Relaxed surfaces of ZrMg15Hf16N32 (P-4m2)

Miller indices refer to the conventional cell with roughly a = 8.9 Å, c = 9.1 Å. A slab's termination, or an adsorbate's site, needn't be the most stable one. Unless it was free, the lattice is the bulk crystal's, which may come from another functional.

A (001) slab (32 Hf, 30 Mg, 64 N and 2 Zr atoms), relaxed in r2SCAN with the first 64 atoms held:
128
Lattice="8.8703 0 0 0 8.8703 0 0 0 31.0426" pbc="T T F"
N 2.216 4.435 12.037
N 6.654 4.435 12.037
Hf 0 0 12.118
N 2.214 0 12.055
Hf 4.435 0 12.124
N 6.656 0 12.055
Mg 2.221 2.221 12.118
Mg 6.649 2.221 12.118
Hf 0 4.435 12.111
Hf 4.435 4.435 12.118
Mg 2.221 6.649 12.118
Mg 6.649 6.649 12.118
N 0 2.214 12.18
N 4.435 2.216 12.198
N 0 6.656 12.18
N 4.435 6.654 12.198
N 4.435 0 14.31
N 0 4.435 14.319
N 4.435 4.435 14.302
N 0 0 14.365
Mg 2.239 0 14.355
Mg 6.632 0 14.355
Hf 0 2.249 14.364
Hf 4.435 2.22 14.378
Mg 2.226 4.435 14.378
Mg 6.645 4.435 14.378
Hf 0 6.622 14.364
Hf 4.435 6.651 14.378
N 2.217 2.22 14.463
N 6.653 2.22 14.463
N 2.217 6.65 14.463
N 6.653 6.65 14.463
Mg 4.435 0 16.649
N 0 2.221 16.594
N 4.435 2.223 16.579
N 0 6.65 16.594
N 4.435 6.647 16.579
Zr 0 0 16.657
N 2.221 0 16.721
N 6.65 0 16.721
Hf 2.246 2.246 16.657
Hf 6.624 2.246 16.657
Mg 0 4.435 16.666
N 2.223 4.435 16.735
Mg 4.435 4.435 16.657
N 6.647 4.435 16.735
Hf 2.246 6.624 16.657
Hf 6.624 6.624 16.657
N 0 0 18.949
N 2.22 2.217 18.851
Mg 4.435 2.226 18.937
N 6.65 2.217 18.851
Hf 2.22 4.435 18.936
Hf 6.651 4.435 18.936
Mg 4.435 6.645 18.937
N 2.22 6.653 18.851
N 6.65 6.653 18.851
Hf 2.249 0 18.951
N 4.435 0 18.996
Hf 6.622 0 18.951
Mg 0 2.239 18.96
N 0 4.435 19.004
N 4.435 4.435 19.013
Mg 0 6.632 18.96
N 0 2.185 7.483
N 4.435 2.223 7.516
N 4.435 6.647 7.516
N 0 6.685 7.483
N 2.22 0 7.631
Mg 4.435 0 7.642
N 6.65 0 7.631
Hf 2.27 2.244 7.646
Hf 6.6 2.244 7.646
Mg 0 4.435 7.645
Hf 2.27 6.627 7.646
Hf 6.6 6.627 7.646
Zr 0 0 7.688
N 2.22 4.435 7.675
Mg 4.435 4.435 7.654
N 6.651 4.435 7.675
N 2.222 2.218 9.719
N 6.648 2.218 9.719
N 2.222 6.652 9.719
N 6.648 6.652 9.719
N 0 0 9.833
Hf 2.259 0 9.891
N 4.435 0 9.911
Hf 6.611 0 9.891
Mg 0 2.246 9.874
Mg 4.435 2.227 9.853
N 0 4.435 9.919
Hf 2.217 4.435 9.868
N 4.435 4.435 9.942
Hf 6.653 4.435 9.868
Mg 0 6.624 9.874
Mg 4.435 6.644 9.853
N 2.217 0 21.098
N 6.653 0 21.098
N 2.218 4.435 21.103
N 6.652 4.435 21.103
Hf 0 0 21.209
Hf 4.435 0 21.223
Hf 0 4.435 21.204
Hf 4.435 4.435 21.208
N 0 2.214 21.329
Mg 2.22 2.222 21.251
N 4.435 2.217 21.35
Mg 6.65 2.222 21.251
Mg 2.22 6.649 21.251
Mg 6.65 6.649 21.251
N 0 6.656 21.329
N 4.435 6.654 21.35
N 0 0 23.339
Mg 2.216 0 23.442
N 4.435 0 23.357
Mg 6.654 0 23.442
Hf 0 2.22 23.423
Hf 4.435 2.222 23.436
N 0 4.435 23.352
Mg 2.216 4.435 23.439
N 4.435 4.435 23.362
Mg 6.654 4.435 23.439
Hf 4.435 6.648 23.436
Hf 0 6.651 23.423
N 2.215 2.216 23.565
N 6.656 2.216 23.565
N 2.215 6.655 23.565
N 6.656 6.655 23.565

A (001) slab (32 Hf, 30 Mg, 64 N and 2 Zr atoms), relaxed in r2SCAN with the first 64 atoms held:
128
Lattice="8.8703 0 0 0 8.8703 0 0 0 31.0556" pbc="T T F"
N 4.435 2.223 12.043
N 4.435 6.647 12.043
Zr 0 0 12.121
Mg 4.435 0 12.112
N 0 2.221 12.057
Hf 2.246 2.246 12.121
Hf 6.624 2.246 12.121
Mg 0 4.435 12.129
Mg 4.435 4.435 12.121
N 0 6.65 12.057
Hf 2.246 6.624 12.121
Hf 6.624 6.624 12.121
N 2.221 0 12.184
N 6.65 0 12.184
N 2.223 4.435 12.198
N 6.647 4.435 12.198
N 2.22 2.217 14.315
N 6.65 2.217 14.315
N 2.22 6.653 14.315
N 6.65 6.653 14.315
N 0 0 14.413
Hf 2.249 0 14.414
Hf 6.622 0 14.414
Mg 0 2.239 14.423
Mg 4.435 2.226 14.4
Hf 2.22 4.435 14.4
Hf 6.651 4.435 14.4
Mg 0 6.632 14.423
Mg 4.435 6.645 14.4
N 4.435 0 14.459
N 0 4.435 14.468
N 4.435 4.435 14.476
N 2.214 0 16.598
N 6.656 0 16.598
N 2.216 4.435 16.579
N 6.654 4.435 16.579
Hf 0 0 16.66
Hf 4.435 0 16.667
N 0 2.214 16.723
Mg 2.221 2.221 16.66
N 4.435 2.216 16.741
Mg 6.649 2.221 16.66
Hf 0 4.435 16.654
Hf 4.435 4.435 16.66
Mg 2.221 6.649 16.66
Mg 6.649 6.649 16.66
N 0 6.656 16.723
N 4.435 6.654 16.741
N 4.435 4.435 18.845
N 0 0 18.908
Mg 2.239 0 18.897
N 4.435 0 18.853
Mg 6.632 0 18.897
Hf 0 2.249 18.906
Hf 4.435 2.22 18.921
N 0 4.435 18.862
Mg 2.226 4.435 18.921
Mg 6.645 4.435 18.921
Hf 0 6.622 18.906
Hf 4.435 6.651 18.921
N 2.217 2.22 19.006
N 6.653 2.22 19.006
N 2.217 6.65 19.006
N 6.653 6.65 19.006
N 2.208 0 7.505
N 6.662 0 7.505
N 2.214 4.435 7.474
N 6.656 4.435 7.474
Hf 4.435 0 7.614
Mg 2.216 2.219 7.609
Mg 6.654 2.219 7.609
Hf 0 4.435 7.609
Hf 4.435 4.435 7.604
Mg 2.216 6.651 7.609
Mg 6.654 6.651 7.609
Hf 0 0 7.653
N 0 2.217 7.687
N 4.435 2.216 7.681
N 0 6.654 7.687
N 4.435 6.655 7.681
N 4.435 0 9.699
N 0 4.435 9.719
N 4.435 4.435 9.69
N 0 0 9.781
Mg 2.238 0 9.781
Mg 6.632 0 9.781
Hf 0 2.249 9.829
Hf 4.435 2.221 9.832
Mg 2.225 4.435 9.789
Mg 6.645 4.435 9.789
Hf 0 6.621 9.829
Hf 4.435 6.649 9.832
N 2.221 2.223 9.942
N 6.649 2.223 9.942
N 2.221 6.647 9.942
N 6.649 6.647 9.942
N 0 2.235 21.115
N 4.435 2.228 21.107
N 0 6.635 21.115
N 4.435 6.643 21.107
Zr 0 0 21.221
Mg 4.435 0 21.202
Hf 2.24 2.24 21.198
Hf 6.63 2.24 21.198
Mg 0 4.435 21.24
Mg 4.435 4.435 21.238
Hf 2.24 6.63 21.198
Hf 6.63 6.63 21.198
N 2.244 0 21.344
N 6.627 0 21.344
N 2.222 4.435 21.351
N 6.649 4.435 21.351
N 0 0 23.416
Hf 2.285 0 23.429
Hf 6.585 0 23.429
N 2.218 2.213 23.379
Mg 4.435 2.247 23.429
N 6.652 2.213 23.379
Mg 0 2.253 23.441
Hf 2.221 4.435 23.437
Hf 6.649 4.435 23.437
Mg 0 6.618 23.441
Mg 4.435 6.623 23.429
N 2.218 6.658 23.379
N 6.652 6.658 23.379
N 4.435 0 23.545
N 0 4.435 23.565
N 4.435 4.435 23.568

A (100) slab (32 Hf, 30 Mg, 64 N and 2 Zr atoms), relaxed in r2SCAN with the first 64 atoms held:
128
Lattice="8.8703 0 0 0 9.0794 0 0 0 30.5263" pbc="T T F"
Hf 2.246 0 11.91
Hf 6.624 0 11.91
N 0 0.064 11.935
N 4.435 0.078 11.933
N 2.217 2.194 11.936
N 6.653 2.194 11.936
Hf 0 2.294 11.907
Hf 4.435 2.279 11.936
N 0 4.477 11.942
Mg 2.221 4.54 11.935
N 4.435 4.459 11.94
Mg 6.649 4.54 11.935
Mg 0 6.777 11.917
Mg 4.435 6.8 11.93
N 2.22 6.885 11.939
N 6.65 6.885 11.939
Zr 0 0 14.156
Mg 4.435 0.008 14.156
N 0 2.292 14.156
Mg 2.239 2.303 14.156
N 4.435 2.347 14.156
Mg 6.632 2.303 14.156
Hf 0 4.54 14.156
Hf 4.435 4.533 14.156
N 2.214 4.602 14.156
N 6.656 4.602 14.156
N 4.435 6.741 14.156
N 0 6.787 14.156
Hf 2.249 6.786 14.156
Hf 6.622 6.786 14.156
N 2.221 9.016 14.156
N 6.65 9.016 14.156
Hf 2.246 0 16.402
Hf 6.624 0 16.402
N 0 0.064 16.377
N 4.435 0.078 16.379
N 2.217 2.194 16.376
N 6.653 2.194 16.376
Hf 0 2.294 16.405
Hf 4.435 2.279 16.376
N 0 4.477 16.37
Mg 2.221 4.54 16.377
N 4.435 4.459 16.372
Mg 6.649 4.54 16.377
Mg 0 6.777 16.395
Mg 4.435 6.8 16.382
N 2.22 6.885 16.373
N 6.65 6.885 16.373
Mg 4.435 0 18.591
N 0 2.339 18.591
Mg 2.226 2.28 18.591
Mg 6.645 2.28 18.591
N 4.435 2.356 18.591
Hf 0 4.546 18.591
Hf 4.435 4.54 18.591
N 2.216 4.621 18.591
N 6.654 4.621 18.591
N 0 6.733 18.591
N 4.435 6.724 18.591
Hf 2.22 6.8 18.591
Hf 6.651 6.8 18.591
N 2.223 9.002 18.591
N 6.647 9.002 18.591
Mg 0 9.071 18.591
N 0 0.084 7.485
N 4.435 0.085 7.482
N 2.217 2.184 7.482
N 6.654 2.184 7.482
Mg 2.218 4.559 7.511
Mg 6.652 4.559 7.511
Mg 0 6.795 7.512
Mg 4.435 6.789 7.512
Hf 0 2.291 7.598
Hf 4.435 2.296 7.597
N 0 4.434 7.56
N 4.435 4.436 7.559
N 2.217 6.913 7.559
N 6.653 6.913 7.559
Hf 2.219 9.051 7.598
Hf 6.652 9.051 7.598
N 0 2.329 9.694
Mg 2.222 2.297 9.716
N 4.435 2.333 9.689
Mg 6.649 2.297 9.716
Hf 0 4.578 9.69
N 2.217 4.624 9.748
Hf 4.435 4.572 9.697
N 6.653 4.624 9.748
N 0 6.726 9.745
N 4.435 6.723 9.746
Hf 2.22 6.772 9.701
Hf 6.65 6.772 9.701
N 2.22 9.018 9.689
N 6.65 9.018 9.689
Mg 0 9.05 9.715
Mg 4.435 9.058 9.708
Hf 2.257 0.043 20.768
Hf 6.614 0.043 20.768
N 4.435 0.058 20.788
N 2.217 2.217 20.782
Hf 4.435 2.246 20.805
N 6.653 2.217 20.782
Hf 0 2.281 20.764
Mg 2.222 4.513 20.792
N 4.435 4.483 20.849
Mg 6.649 4.513 20.792
Mg 0 6.796 20.787
Mg 4.435 6.82 20.789
N 2.222 6.863 20.845
N 6.649 6.863 20.845
N 0 0.039 20.882
N 0 4.505 20.861
Hf 0 4.521 22.923
Hf 4.435 4.506 22.922
Hf 2.25 6.807 22.904
Hf 6.62 6.807 22.904
Mg 4.435 0.041 23.005
Zr 0 0.054 23.008
N 0 2.301 23.016
Mg 2.245 2.298 22.997
Mg 6.625 2.298 22.997
N 4.435 2.366 22.976
N 2.191 9.003 22.996
N 6.679 9.003 22.996
N 2.211 4.619 23.064
N 6.66 4.619 23.064
N 4.435 6.741 23.051
N 0 6.788 23.07
